Relaxed structures: amorphous ErTaO4 on 4H-SiC

The learned potential PET-MAD made the insulator by melting and quenching. DFT then relaxed each cell, the stacks only partly.

A periodic stack with two interfaces, and hydrogen caps where the channel is cut (C120Er15H24O72Si120Ta15), relaxed in r2SCAN:
366
Lattice="9.2284 5.328 0 -9.2284 5.328 0 0 0 44.2429" pbc="T T T"
Si -1.537 2.656 0
Si -9.189 5.321 -0.002
Si -6.13 5.303 0.006
Si 0.02 5.267 -0.004
Si 1.537 2.658 0.065
C 4.633 4.41 0.546
C -0.007 1.765 0.628
C -4.587 4.412 0.556
C -1.528 4.414 0.632
C 1.561 4.424 0.633
C -6.129 7.089 0.605
C -3.05 7.076 0.633
C 0.011 7.065 0.588
C 3.078 7.095 0.587
C 6.169 7.092 0.633
C -1.511 9.746 0.583
C 1.561 9.746 0.62
Si -3.074 1.775 2.515
Si -0.007 1.773 2.52
Si -4.61 4.433 2.491
Si -1.538 4.435 2.517
Si 1.544 4.44 2.514
Si 4.616 4.432 2.478
Si -6.144 7.104 2.508
Si -3.07 7.099 2.513
Si 0.003 7.094 2.495
Si 3.074 7.104 2.487
Si -1.533 9.763 2.497
Si 1.543 9.761 2.509
C -1.538 0.888 3.142
C 1.538 0.888 3.142
C -6.152 3.552 3.142
C -3.076 3.552 3.142
C 0 3.552 3.142
C 3.076 3.552 3.142
C 6.152 3.552 3.142
C -4.614 6.216 3.142
C -1.538 6.216 3.142
C 1.538 6.216 3.142
C 4.614 6.216 3.142
C 0 8.88 3.142
Si -1.538 0.888 5.036
Si 1.538 0.888 5.036
Si -6.152 3.552 5.036
Si -3.076 3.552 5.036
Si 0 3.552 5.036
Si 3.076 3.552 5.036
Si 6.152 3.552 5.036
Si -4.614 6.216 5.036
Si -1.538 6.216 5.036
Si 1.538 6.216 5.036
Si 4.614 6.216 5.036
Si 0 8.88 5.036
C -3.076 1.776 5.666
C 0 1.776 5.666
C 3.076 1.776 5.666
C -7.69 4.44 5.666
C -4.614 4.44 5.666
C -1.538 4.44 5.666
C 1.538 4.44 5.666
C 4.614 4.44 5.666
C 7.69 4.44 5.666
C -3.076 7.104 5.666
C 0 7.104 5.666
C 3.076 7.104 5.666
Si -3.076 1.776 7.554
Si 0 1.776 7.554
Si 3.076 1.776 7.554
Si -7.69 4.44 7.554
Si -4.614 4.44 7.554
Si -1.538 4.44 7.554
Si 1.538 4.44 7.554
Si 4.614 4.44 7.554
Si 7.69 4.44 7.554
Si -3.076 7.104 7.554
Si 0 7.104 7.554
Si 3.076 7.104 7.554
C 0 0 8.178
C -4.614 2.664 8.178
C -1.538 2.664 8.178
C 1.538 2.664 8.178
C 4.614 2.664 8.178
C -6.152 5.328 8.178
C -3.076 5.328 8.178
C 0 5.328 8.178
C 3.076 5.328 8.178
C 6.152 5.328 8.178
C -1.538 7.992 8.178
C 1.538 7.992 8.178
Si 0 0 10.071
Si -4.614 2.664 10.071
Si -1.538 2.664 10.071
Si 1.538 2.664 10.071
Si 4.614 2.664 10.071
Si -6.152 5.328 10.071
Si -3.076 5.328 10.071
Si 0 5.328 10.071
Si 3.076 5.328 10.071
Si 6.152 5.328 10.071
Si -1.538 7.992 10.071
Si 1.538 7.992 10.071
C -3.076 1.776 10.702
C 0 1.776 10.702
C 3.076 1.776 10.702
C -7.69 4.44 10.702
C -4.614 4.44 10.702
C -1.538 4.44 10.702
C 1.538 4.44 10.702
C 4.614 4.44 10.702
C 7.69 4.44 10.702
C -3.076 7.104 10.702
C 0 7.104 10.702
C 3.076 7.104 10.702
H -3.076 1.776 11.772
H 0 1.776 11.772
H 3.076 1.776 11.772
H -7.69 4.44 11.772
H -4.614 4.44 11.772
H -1.538 4.44 11.772
H 1.538 4.44 11.772
H 4.614 4.44 11.772
H 7.69 4.44 11.772
H -3.076 7.104 11.772
H 0 7.104 11.772
H 3.076 7.104 11.772
H -3.076 1.776 15.632
H 0 1.776 15.632
H 3.076 1.776 15.632
H -7.69 4.44 15.632
H -4.614 4.44 15.632
H -1.538 4.44 15.632
H 1.538 4.44 15.632
H 4.614 4.44 15.632
H 7.69 4.44 15.632
H -3.076 7.104 15.632
H 0 7.104 15.632
H 3.076 7.104 15.632
C -3.076 1.776 16.702
C 0 1.776 16.702
C 3.076 1.776 16.702
C -7.69 4.44 16.702
C -4.614 4.44 16.702
C -1.538 4.44 16.702
C 1.538 4.44 16.702
C 4.614 4.44 16.702
C 7.69 4.44 16.702
C -3.076 7.104 16.702
C 0 7.104 16.702
C 3.076 7.104 16.702
Si 0 0 17.333
Si -4.614 2.664 17.333
Si -1.538 2.664 17.333
Si 1.538 2.664 17.333
Si 4.614 2.664 17.333
Si -6.152 5.328 17.333
Si -3.076 5.328 17.333
Si 0 5.328 17.333
Si 3.076 5.328 17.333
Si 6.152 5.328 17.333
Si -1.538 7.992 17.333
Si 1.538 7.992 17.333
C 0 0 19.227
C -4.614 2.664 19.227
C -1.538 2.664 19.227
C 1.538 2.664 19.227
C 4.614 2.664 19.227
C -6.152 5.328 19.227
C -3.076 5.328 19.227
C 0 5.328 19.227
C 3.076 5.328 19.227
C 6.152 5.328 19.227
C -1.538 7.992 19.227
C 1.538 7.992 19.227
Si -3.076 1.776 19.85
Si 0 1.776 19.85
Si 3.076 1.776 19.85
Si -7.69 4.44 19.85
Si -4.614 4.44 19.85
Si -1.538 4.44 19.85
Si 1.538 4.44 19.85
Si 4.614 4.44 19.85
Si 7.69 4.44 19.85
Si -3.076 7.104 19.85
Si 0 7.104 19.85
Si 3.076 7.104 19.85
C -3.076 1.776 21.738
C 0 1.776 21.738
C 3.076 1.776 21.738
C -7.69 4.44 21.738
C -4.614 4.44 21.738
C -1.538 4.44 21.738
C 1.538 4.44 21.738
C 4.614 4.44 21.738
C 7.69 4.44 21.738
C -3.076 7.104 21.738
C 0 7.104 21.738
C 3.076 7.104 21.738
Si -1.538 0.888 22.369
Si 1.538 0.888 22.369
Si -6.152 3.552 22.369
Si -3.076 3.552 22.369
Si 0 3.552 22.369
Si 3.076 3.552 22.369
Si 6.152 3.552 22.369
Si -4.614 6.216 22.369
Si -1.538 6.216 22.369
Si 1.538 6.216 22.369
Si 4.614 6.216 22.369
Si 0 8.88 22.369
C -1.538 0.888 24.262
C 1.538 0.888 24.262
C -6.152 3.552 24.262
C -3.076 3.552 24.262
C 0 3.552 24.262
C 3.076 3.552 24.262
C 6.152 3.552 24.262
C -4.614 6.216 24.262
C -1.538 6.216 24.262
C 1.538 6.216 24.262
C 4.614 6.216 24.262
C 0 8.88 24.262
Si 0.002 1.779 24.916
Si 3.073 1.781 24.883
Si -4.619 4.445 24.895
Si -1.542 4.441 24.876
Si 1.537 4.442 24.913
Si 4.606 4.442 24.908
Si 7.684 4.441 24.903
Si -3.072 7.105 24.908
Si -0.001 7.106 24.925
Si 3.075 7.101 24.877
Si 6.154 7.102 24.883
Si 1.531 9.77 24.915
C -1.564 4.444 26.737
C -3.083 1.781 26.76
C 0.001 1.798 26.846
C 3.067 1.803 26.759
C -4.639 4.46 26.81
C 1.519 4.463 26.836
C 4.577 4.454 26.819
C 7.659 4.454 26.773
C -3.076 7.109 26.809
C 3.075 7.116 26.753
C -7.713 4.459 26.851
C -0.004 7.113 26.857
Si -4.609 2.664 27.339
Si -1.568 2.681 27.384
Si 4.614 2.669 27.389
Si -3.079 5.328 27.405
Si -0.065 5.318 27.427
Si 6.121 5.34 27.439
Si 9.153 5.342 27.447
Si -6.165 5.387 27.407
Si 3.053 5.374 27.442
Si 1.561 7.987 27.429
Si 1.559 2.688 27.46
Si -1.555 8.025 27.498
O -1.671 2.774 29.024
O -3.014 5.164 29.037
O 6.059 5.353 29.041
O -4.699 7.895 29.036
O 4.583 7.886 28.998
O 1.76 2.76 29.122
O -0.215 5.142 29.061
O 9.05 5.306 29.096
O -6.221 5.6 29.071
O 2.937 5.6 29.122
O 1.807 8.005 29.09
O -1.584 8.134 29.097
Ta -1.917 4.176 30.288
Er -7.803 4.52 30.252
Ta -5.907 7.231 30.345
Ta 3.419 7.272 30.3
Er 7.311 4.438 30.415
Er 1.337 4.629 30.436
O -6.026 3.562 31.2
O 3.067 3.541 31.294
O -0.33 3.589 31.302
O -1.719 5.947 31.318
O -3.207 3.465 31.479
O -7.285 6.26 31.509
O 4.474 6.389 31.648
O -4.565 6.541 31.555
O 1.662 6.572 31.66
O -0.019 8.999 31.676
O 7.342 6.297 31.905
O -3.139 8.735 32.108
Ta -2.66 6.899 32.543
Er 0.066 1.85 32.624
Er 4.352 4.447 32.791
Ta -3.164 1.982 32.869
Er -5.451 4.977 32.92
Ta 0.783 7.76 32.911
O 2.004 9.044 33.548
O 1.542 3.095 33.716
O -1.115 7.41 33.663
O -1.792 2.834 33.811
O -3.432 5.733 33.765
O -4.516 3.241 34.059
O 5.506 5.861 34.085
O -0.108 0.64 34.417
O 1.161 6.989 34.678
O 4.035 3.557 34.778
O -6.15 6.178 34.778
Ta 2.414 2.516 35.193
Er -2.835 4.156 35.359
Er 2.909 8.198 35.424
Ta -0.721 0.957 36.114
Er 5.32 4.79 36.057
Er -0.591 7.291 36.094
O 0.846 2.281 36.323
O 7.546 4.587 36.321
O -2.323 5.99 36.434
O -2.055 2.262 36.521
O 3.54 6.376 36.499
O 1.345 8.678 36.874
O -4.276 3.964 37.025
O 0.559 5.797 37.109
O 2.732 3.615 37.19
Ta 2.28 5.436 37.588
O -3.444 8.355 37.682
O 0.074 0.535 37.823
Er -4.166 6.166 37.776
O 5.697 5.634 37.99
O -6.487 5.672 38.047
Er -3.408 2.431 38.339
Ta 1.354 9.734 38.453
Er 1.396 2.213 38.599
Ta 6.816 4.241 38.779
O -0.594 8.967 38.87
O 2.43 5.744 39.348
O -3.968 6.146 39.885
O 1.814 8.569 39.857
O 0.253 3.584 39.955
O 7.142 5.822 40.095
O 4.773 7.043 40.137
O -2.432 3.269 40.21
O -8.355 5.649 40.155
O 2.778 2.102 40.276
O -2.751 8.6 40.357
O -1.402 6.025 40.508
Ta -0.977 4.31 41.106
Er 2.865 6.946 41.167
Er -0.128 9.014 41.217
Ta -3.091 6.917 41.31
Ta 6.235 6.972 41.344
Ta 1.918 1.143 41.546
O -1.623 2.72 42.537
O 1.415 8.019 42.538
O -0.022 5.025 42.618
O -9.027 5.357 42.595
O -6.16 5.378 42.573
O -2.899 5.365 42.567
O 3.006 5.386 42.564
O 6.262 5.511 42.603
O -4.388 7.689 42.556
O 4.706 7.785 42.55
O -1.546 7.924 42.564
O 1.441 2.569 42.664
Si -3.033 5.31 44.223
Si 3.078 5.312 44.159
Si 6.178 5.324 44.233
Si -4.564 7.94 44.19
Si 4.631 7.939 44.2
Si -1.525 7.952 44.218
Si 1.529 7.972 44.189

A periodic stack with two interfaces, and hydrogen caps where the channel is cut (C120Er15H24O72Si120Ta15), relaxed in r2SCAN:
366
Lattice="9.2284 5.328 0 -9.2284 5.328 0 0 0 44.7061" pbc="T T T"
Si 1.552 2.646 0.035
Si -1.533 2.663 0.005
Si -0.008 5.286 0.003
C 0.001 1.766 0.61
C -4.615 4.447 0.62
C -1.546 4.433 0.629
C 1.536 4.428 0.616
C 4.63 4.44 0.576
C -6.136 7.091 0.622
C -3.072 7.104 0.558
C -0.017 7.074 0.603
C 3.073 7.102 0.625
C 6.145 7.097 0.563
C -1.522 9.75 0.604
C 1.544 9.737 0.576
Si -0.001 1.773 2.506
Si -4.615 4.442 2.513
Si -1.539 4.44 2.517
Si 1.536 4.438 2.511
Si 4.62 4.439 2.489
Si -6.145 7.1 2.514
Si -3.075 7.107 2.487
Si -0.006 7.099 2.504
Si 3.075 7.105 2.51
Si 6.149 7.099 2.491
Si -1.537 9.762 2.495
Si 1.54 9.759 2.493
C -1.538 0.888 3.142
C 1.538 0.888 3.142
C -6.152 3.552 3.142
C -3.076 3.552 3.142
C 0 3.552 3.142
C 3.076 3.552 3.142
C 6.152 3.552 3.142
C -4.614 6.216 3.142
C -1.538 6.216 3.142
C 1.538 6.216 3.142
C 4.614 6.216 3.142
C 0 8.88 3.142
Si -1.538 0.888 5.036
Si 1.538 0.888 5.036
Si -6.152 3.552 5.036
Si -3.076 3.552 5.036
Si 0 3.552 5.036
Si 3.076 3.552 5.036
Si 6.152 3.552 5.036
Si -4.614 6.216 5.036
Si -1.538 6.216 5.036
Si 1.538 6.216 5.036
Si 4.614 6.216 5.036
Si 0 8.88 5.036
C -3.076 1.776 5.666
C 0 1.776 5.666
C 3.076 1.776 5.666
C -7.69 4.44 5.666
C -4.614 4.44 5.666
C -1.538 4.44 5.666
C 1.538 4.44 5.666
C 4.614 4.44 5.666
C 7.69 4.44 5.666
C -3.076 7.104 5.666
C 0 7.104 5.666
C 3.076 7.104 5.666
Si -3.076 1.776 7.554
Si 0 1.776 7.554
Si 3.076 1.776 7.554
Si -7.69 4.44 7.554
Si -4.614 4.44 7.554
Si -1.538 4.44 7.554
Si 1.538 4.44 7.554
Si 4.614 4.44 7.554
Si 7.69 4.44 7.554
Si -3.076 7.104 7.554
Si 0 7.104 7.554
Si 3.076 7.104 7.554
C 0 0 8.178
C -4.614 2.664 8.178
C -1.538 2.664 8.178
C 1.538 2.664 8.178
C 4.614 2.664 8.178
C -6.152 5.328 8.178
C -3.076 5.328 8.178
C 0 5.328 8.178
C 3.076 5.328 8.178
C 6.152 5.328 8.178
C -1.538 7.992 8.178
C 1.538 7.992 8.178
Si 0 0 10.071
Si -4.614 2.664 10.071
Si -1.538 2.664 10.071
Si 1.538 2.664 10.071
Si 4.614 2.664 10.071
Si -6.152 5.328 10.071
Si -3.076 5.328 10.071
Si 0 5.328 10.071
Si 3.076 5.328 10.071
Si 6.152 5.328 10.071
Si -1.538 7.992 10.071
Si 1.538 7.992 10.071
C -3.076 1.776 10.702
C 0 1.776 10.702
C 3.076 1.776 10.702
C -7.69 4.44 10.702
C -4.614 4.44 10.702
C -1.538 4.44 10.702
C 1.538 4.44 10.702
C 4.614 4.44 10.702
C 7.69 4.44 10.702
C -3.076 7.104 10.702
C 0 7.104 10.702
C 3.076 7.104 10.702
H -3.076 1.776 11.772
H 0 1.776 11.772
H 3.076 1.776 11.772
H -7.69 4.44 11.772
H -4.614 4.44 11.772
H -1.538 4.44 11.772
H 1.538 4.44 11.772
H 4.614 4.44 11.772
H 7.69 4.44 11.772
H -3.076 7.104 11.772
H 0 7.104 11.772
H 3.076 7.104 11.772
H -3.076 1.776 15.632
H 0 1.776 15.632
H 3.076 1.776 15.632
H -7.69 4.44 15.632
H -4.614 4.44 15.632
H -1.538 4.44 15.632
H 1.538 4.44 15.632
H 4.614 4.44 15.632
H 7.69 4.44 15.632
H -3.076 7.104 15.632
H 0 7.104 15.632
H 3.076 7.104 15.632
C -3.076 1.776 16.702
C 0 1.776 16.702
C 3.076 1.776 16.702
C -7.69 4.44 16.702
C -4.614 4.44 16.702
C -1.538 4.44 16.702
C 1.538 4.44 16.702
C 4.614 4.44 16.702
C 7.69 4.44 16.702
C -3.076 7.104 16.702
C 0 7.104 16.702
C 3.076 7.104 16.702
Si 0 0 17.333
Si -4.614 2.664 17.333
Si -1.538 2.664 17.333
Si 1.538 2.664 17.333
Si 4.614 2.664 17.333
Si -6.152 5.328 17.333
Si -3.076 5.328 17.333
Si 0 5.328 17.333
Si 3.076 5.328 17.333
Si 6.152 5.328 17.333
Si -1.538 7.992 17.333
Si 1.538 7.992 17.333
C 0 0 19.227
C -4.614 2.664 19.227
C -1.538 2.664 19.227
C 1.538 2.664 19.227
C 4.614 2.664 19.227
C -6.152 5.328 19.227
C -3.076 5.328 19.227
C 0 5.328 19.227
C 3.076 5.328 19.227
C 6.152 5.328 19.227
C -1.538 7.992 19.227
C 1.538 7.992 19.227
Si -3.076 1.776 19.85
Si 0 1.776 19.85
Si 3.076 1.776 19.85
Si -7.69 4.44 19.85
Si -4.614 4.44 19.85
Si -1.538 4.44 19.85
Si 1.538 4.44 19.85
Si 4.614 4.44 19.85
Si 7.69 4.44 19.85
Si -3.076 7.104 19.85
Si 0 7.104 19.85
Si 3.076 7.104 19.85
C -3.076 1.776 21.738
C 0 1.776 21.738
C 3.076 1.776 21.738
C -7.69 4.44 21.738
C -4.614 4.44 21.738
C -1.538 4.44 21.738
C 1.538 4.44 21.738
C 4.614 4.44 21.738
C 7.69 4.44 21.738
C -3.076 7.104 21.738
C 0 7.104 21.738
C 3.076 7.104 21.738
Si -1.538 0.888 22.369
Si 1.538 0.888 22.369
Si -6.152 3.552 22.369
Si -3.076 3.552 22.369
Si 0 3.552 22.369
Si 3.076 3.552 22.369
Si 6.152 3.552 22.369
Si -4.614 6.216 22.369
Si -1.538 6.216 22.369
Si 1.538 6.216 22.369
Si 4.614 6.216 22.369
Si 0 8.88 22.369
C -1.538 0.888 24.262
C 1.538 0.888 24.262
C -6.152 3.552 24.262
C -3.076 3.552 24.262
C 0 3.552 24.262
C 3.076 3.552 24.262
C 6.152 3.552 24.262
C -4.614 6.216 24.262
C -1.538 6.216 24.262
C 1.538 6.216 24.262
C 4.614 6.216 24.262
C 0 8.88 24.262
Si -0.001 1.777 24.887
Si 3.071 1.773 24.907
Si -7.685 4.439 24.886
Si -4.612 4.446 24.908
Si -1.531 4.439 24.932
Si 1.536 4.441 24.92
Si 4.612 4.446 24.878
Si -3.076 7.104 24.9
Si -0.009 7.1 24.919
Si 3.075 7.109 24.909
Si 6.146 7.103 24.898
Si -1.533 9.764 24.891
C 4.607 4.46 26.738
C -0.005 1.776 26.778
C 3.053 1.775 26.836
C -7.679 4.447 26.776
C 1.542 4.448 26.835
C -4.604 4.466 26.801
C -3.09 7.113 26.781
C -0.029 7.105 26.844
C 3.063 7.133 26.812
C 6.132 7.099 26.795
C -1.518 9.766 26.788
C -1.519 4.433 26.872
Si -1.557 2.628 27.41
Si -4.622 2.703 27.448
Si 1.51 2.67 27.438
Si 4.599 2.697 27.362
Si -9.21 5.33 27.377
Si -6.14 5.319 27.433
Si 6.154 5.302 27.366
Si 3.097 5.358 27.442
Si 1.512 8.005 27.402
Si -3.063 5.349 27.48
Si 0.025 5.34 27.534
Si -1.587 8.002 27.454
O 4.584 2.84 28.979
O 6.192 5.161 29.002
O -1.536 2.349 29.067
O 1.335 2.665 29.121
O -4.565 2.799 29.065
O -6.195 5.202 29.127
O -9.043 5.392 29.05
O -3.016 5.41 29.09
O 3.124 5.395 29.057
O -1.737 8.047 29.118
O 1.38 8.161 29.064
O 0.16 5.434 29.196
Ta -0.144 1.756 30.336
Ta 5.797 3.524 30.331
Ta 1.656 9.63 30.297
Er 1.891 4.441 30.45
Er 5.687 6.832 30.405
Er -4.315 4.998 30.695
Er -0.645 6.895 30.681
O 4.981 4.905 31.251
O -4.049 7.305 31.263
O -1.551 1.044 31.404
O 0.026 3.319 31.378
O -6.178 3.768 31.437
O -8.195 5.859 31.351
O -3.336 3.292 31.625
O 0.549 8.594 31.565
O -1.969 8.661 31.704
O -1.799 5.822 32.196
O 1.216 5.924 32.21
O 2.648 3.717 32.41
Er -1.658 3.765 32.761
Er -0.715 10.155 32.797
O -4.602 5.566 32.945
Er 2.093 7.83 33.052
Er -2.988 7.338 33.168
Ta 1.75 4.594 33.7
O -0.46 1.424 34.102
O 0.645 8.88 34.327
O -0.102 4.197 34.407
O 3.831 8.378 34.403
O -1.991 9.274 34.409
Ta -4.735 4.804 34.555
O 2.642 6.024 34.552
O -2.912 4.273 34.889
O 2.066 3.144 35.042
O -1.102 6.752 35.109
O -6.32 5.431 35.367
O -3.991 6.895 35.35
Ta 0.401 2.332 35.453
Ta -0.699 8.457 35.605
Er -1.473 4.955 36.249
Er 3.758 6.93 36.279
O 0.889 0.982 36.726
O -0.717 3.035 36.819
Ta -3.862 7.373 37.146
O 0.296 8.271 37.176
Ta -6.724 5.232 37.273
O 5.535 6.148 37.275
O -2.544 8.84 37.272
O 3.18 8.772 37.307
O -2.684 6.084 37.675
O 2.512 6.083 37.847
O -5.417 6.414 37.853
O 4.315 3.668 38.102
O 1.524 3.399 38.469
Ta 5.998 4.955 38.611
O -7.832 4.926 38.739
Er 0.144 1.679 38.878
Ta 2.785 4.561 39.011
Er 1.653 8.027 38.952
O 7.605 5.659 39.375
O 4.548 5.569 39.769
O -0.648 3.153 40.371
O 1.664 5.967 40.385
O 6.225 3.63 40.518
O 3.146 8.721 40.524
O 0.134 8.238 40.646
O 1.32 1.229 40.689
O 3.083 3.432 40.732
O -3.252 3.867 40.87
O -1.224 5.92 40.973
O -4.964 6.091 40.964
Er -1.153 9.898 41.493
Ta -1.522 4.058 41.649
Er -3.045 7.064 41.578
Ta 2.683 1.802 41.689
Ta -4.966 4.188 41.676
Ta 0.51 6.703 41.673
Er 4.568 4.764 41.803
O 4.592 2.681 42.968
O -0.081 5.222 43.02
O 6.311 5.248 42.987
O -3.076 5.273 43.023
O -6.117 5.377 43.014
O 1.409 7.683 43.049
O -1.489 7.97 42.951
O 1.684 2.562 43.109
O -1.528 2.788 43.068
O -4.765 2.86 43.058
O 3.045 5.373 43.081
O 0.008 10.617 43.051
Si 6.201 5.313 44.638
Si -1.522 7.99 44.632
Si 4.611 2.667 44.658
Si -6.157 5.318 44.701
Si -3.076 5.313 44.685
Si 3.068 5.333 44.685
Si 1.523 7.936 44.688
Si 4.589 8.006 44.699
Si 0.009 10.642 44.652
